Relaxed structures: Fm-3m Al(100) on Im-3m Li(110)

15 cells of Al(100) on 14 of Li(110), with [011] along [1-12]; the film is strained by +0.8% and −0.2% in the plane and −0.2% along its normal. The learned potential PET-MAD placed the film on the substrate, for up to three pairs of terminations. DFT then relaxed up to 6 Å on each side of the interface, with the rest of the substrate held and the rest of the film rigid, and the same atoms of each slab alone.

The interface (Al90Li70), relaxed in r2SCAN+rVV10:
160
Lattice="0 8.5092 0 -14.0395 -2.8364 0 0 0 35.84" pbc="T T F"
Li -12.043 0.017 7.037
Li -9.034 0.017 7.037
Li -6.026 0.017 7.037
Li -3.017 0.017 7.037
Li -0.009 0.017 7.037
Li -13.045 2.853 7.037
Li -10.037 2.853 7.037
Li -7.028 2.853 7.037
Li -4.02 2.853 7.037
Li -1.012 2.853 7.037
Li -11.04 5.69 7.037
Li -8.031 5.69 7.037
Li -5.023 5.69 7.037
Li -2.014 5.69 7.037
Li -13.032 -1.415 9.398
Li -10.023 -1.415 9.398
Li -7.015 -1.415 9.398
Li -14.035 1.421 9.398
Li -11.026 1.421 9.398
Li -8.018 1.421 9.398
Li -5.009 1.421 9.398
Li -2.001 1.421 9.398
Li -12.029 4.258 9.398
Li -9.021 4.258 9.398
Li -6.012 4.258 9.398
Li -3.004 4.258 9.398
Li -4.006 7.094 9.398
Li -0.998 7.094 9.398
Li -12.034 0 11.813
Li -9.025 0 11.813
Li -6.017 0 11.813
Li -3.009 0 11.813
Li 0 0 11.813
Li -13.037 2.836 11.813
Li -10.028 2.836 11.813
Li -7.02 2.836 11.813
Li -4.011 2.836 11.813
Li -1.003 2.836 11.813
Li -11.031 5.673 11.813
Li -8.023 5.673 11.813
Li -5.014 5.673 11.813
Li -2.006 5.673 11.813
Li -7.984 1.343 14.142
Li -3.072 4.274 14.138
Li -12.787 -1.433 14.239
Li -9.818 -1.445 14.248
Li -11.043 1.376 14.17
Li -1.764 1.411 14.233
Li -12.131 4.202 14.246
Li -0.058 4.22 14.176
Li -1.03 7.055 14.249
Li -4.851 1.476 14.299
Li -9.155 4.184 14.252
Li -6.143 4.167 14.27
Li -6.871 7.051 14.278
Li -3.958 7.102 14.28
Li -13.92 -0.067 16.736
Li -11.072 -0.066 16.748
Li -13.652 2.792 16.736
Li -10.805 2.795 16.732
Li -7.852 2.787 16.72
Li -2.842 2.777 16.717
Li -5.279 5.517 16.733
Li -13.805 5.611 16.727
Li -10.974 5.623 16.725
Li -8.143 5.627 16.744
Li -2.435 5.617 16.739
Li -8.261 -0.059 16.759
Li -2.587 -0.068 16.753
Li -5.434 0.032 16.756
Al -12.407 -1.476 18.765
Al -9.584 -1.476 18.772
Al -12.371 1.363 18.767
Al -9.563 1.368 18.775
Al -6.767 1.355 18.819
Al -3.983 1.355 18.805
Al -1.182 1.364 18.765
Al -12.345 4.199 18.765
Al -9.528 4.197 18.766
Al -6.726 4.205 18.805
Al -3.94 4.205 18.812
Al -1.141 4.194 18.77
Al -6.759 7.032 18.77
Al -3.953 7.03 18.769
Al -1.128 7.033 18.77
Al -13.781 -0.057 20.773
Al -10.978 -0.055 20.772
Al -8.169 -0.061 20.781
Al -5.359 -0.068 20.791
Al -2.551 -0.061 20.775
Al -13.772 2.776 20.771
Al -10.968 2.78 20.774
Al -8.165 2.781 20.79
Al -5.354 2.78 20.795
Al -2.543 2.778 20.788
Al -13.78 5.615 20.769
Al -10.971 5.615 20.769
Al -8.159 5.618 20.776
Al -5.351 5.624 20.791
Al -2.541 5.617 20.779
Al -12.375 -1.476 22.732
Al -9.572 -1.476 22.734
Al -12.375 1.36 22.731
Al -9.568 1.358 22.733
Al -6.759 1.357 22.739
Al -3.95 1.358 22.737
Al -1.142 1.358 22.732
Al -12.375 4.196 22.732
Al -9.569 4.199 22.733
Al -6.76 4.199 22.738
Al -3.951 4.199 22.739
Al -1.143 4.198 22.733
Al -6.763 7.033 22.74
Al -3.947 7.032 22.74
Al -1.139 7.032 22.734
Al -13.779 -0.058 24.763
Al -10.971 -0.058 24.763
Al -8.163 -0.058 24.763
Al -5.355 -0.058 24.763
Al -2.547 -0.058 24.763
Al -13.779 2.778 24.763
Al -10.971 2.778 24.763
Al -8.163 2.778 24.763
Al -5.355 2.778 24.763
Al -2.547 2.778 24.763
Al -13.779 5.615 24.763
Al -10.971 5.615 24.763
Al -8.163 5.615 24.763
Al -5.355 5.615 24.763
Al -2.547 5.615 24.763
Al -12.378 -1.477 26.772
Al -9.57 -1.477 26.772
Al -12.378 1.359 26.772
Al -9.57 1.359 26.772
Al -6.762 1.359 26.772
Al -3.954 1.359 26.772
Al -1.146 1.359 26.772
Al -12.378 4.196 26.772
Al -9.57 4.196 26.772
Al -6.762 4.196 26.772
Al -3.954 4.196 26.772
Al -1.146 4.196 26.772
Al -6.762 7.032 26.772
Al -3.954 7.032 26.772
Al -1.146 7.032 26.772
Al -13.781 -0.061 28.796
Al -10.974 -0.061 28.796
Al -8.166 -0.061 28.796
Al -5.358 -0.061 28.796
Al -2.55 -0.061 28.796
Al -13.781 2.775 28.796
Al -10.974 2.775 28.796
Al -8.166 2.775 28.796
Al -5.358 2.775 28.796
Al -2.55 2.775 28.796
Al -13.781 5.612 28.796
Al -10.974 5.612 28.796
Al -8.166 5.612 28.796
Al -5.358 5.612 28.796
Al -2.55 5.612 28.796

The strained slab of Fm-3m Al(100) alone (Al90), relaxed in r2SCAN+rVV10:
90
Lattice="0 8.5092 0 -14.0395 -2.8364 0 0 0 24" pbc="T T F"
Al -12.375 -1.477 7.045
Al -9.567 -1.477 7.045
Al -12.375 1.359 7.045
Al -9.567 1.359 7.045
Al -6.759 1.359 7.045
Al -3.951 1.359 7.045
Al -1.143 1.359 7.045
Al -12.375 4.196 7.045
Al -9.567 4.196 7.045
Al -6.759 4.196 7.045
Al -3.951 4.196 7.045
Al -1.143 4.196 7.045
Al -6.759 7.032 7.045
Al -3.951 7.032 7.045
Al -1.143 7.032 7.045
Al -13.779 -0.059 9.045
Al -10.971 -0.059 9.045
Al -8.163 -0.059 9.045
Al -5.355 -0.059 9.045
Al -2.547 -0.059 9.045
Al -13.779 2.778 9.045
Al -10.971 2.778 9.045
Al -8.163 2.778 9.045
Al -5.355 2.778 9.045
Al -2.547 2.778 9.045
Al -13.779 5.614 9.045
Al -10.971 5.614 9.045
Al -8.163 5.614 9.045
Al -5.355 5.614 9.045
Al -2.547 5.614 9.045
Al -12.375 -1.477 10.977
Al -9.567 -1.477 10.977
Al -12.375 1.36 10.977
Al -9.567 1.36 10.977
Al -6.759 1.36 10.977
Al -3.951 1.36 10.977
Al -1.143 1.36 10.977
Al -12.375 4.196 10.977
Al -9.567 4.196 10.977
Al -6.759 4.196 10.977
Al -3.951 4.196 10.977
Al -1.143 4.196 10.977
Al -6.759 7.032 10.977
Al -3.951 7.032 10.977
Al -1.143 7.032 10.977
Al -13.778 -0.058 13.008
Al -10.97 -0.058 13.008
Al -8.163 -0.058 13.008
Al -5.355 -0.058 13.008
Al -2.547 -0.058 13.008
Al -13.778 2.778 13.008
Al -10.97 2.778 13.008
Al -8.163 2.778 13.008
Al -5.355 2.778 13.008
Al -2.547 2.778 13.008
Al -13.778 5.615 13.008
Al -10.97 5.615 13.008
Al -8.163 5.615 13.008
Al -5.355 5.615 13.008
Al -2.547 5.615 13.008
Al -12.377 -1.477 15.016
Al -9.569 -1.477 15.016
Al -12.377 1.359 15.016
Al -9.569 1.359 15.016
Al -6.761 1.359 15.016
Al -3.953 1.359 15.016
Al -1.145 1.359 15.016
Al -12.377 4.196 15.016
Al -9.569 4.196 15.016
Al -6.761 4.196 15.016
Al -3.953 4.196 15.016
Al -1.145 4.196 15.016
Al -6.761 7.032 15.016
Al -3.953 7.032 15.016
Al -1.145 7.032 15.016
Al -13.781 -0.061 17.041
Al -10.973 -0.061 17.041
Al -8.165 -0.061 17.041
Al -5.357 -0.061 17.041
Al -2.55 -0.061 17.041
Al -13.781 2.775 17.041
Al -10.973 2.775 17.041
Al -8.165 2.775 17.041
Al -5.357 2.775 17.041
Al -2.55 2.775 17.041
Al -13.781 5.612 17.041
Al -10.973 5.612 17.041
Al -8.165 5.612 17.041
Al -5.357 5.612 17.041
Al -2.55 5.612 17.041
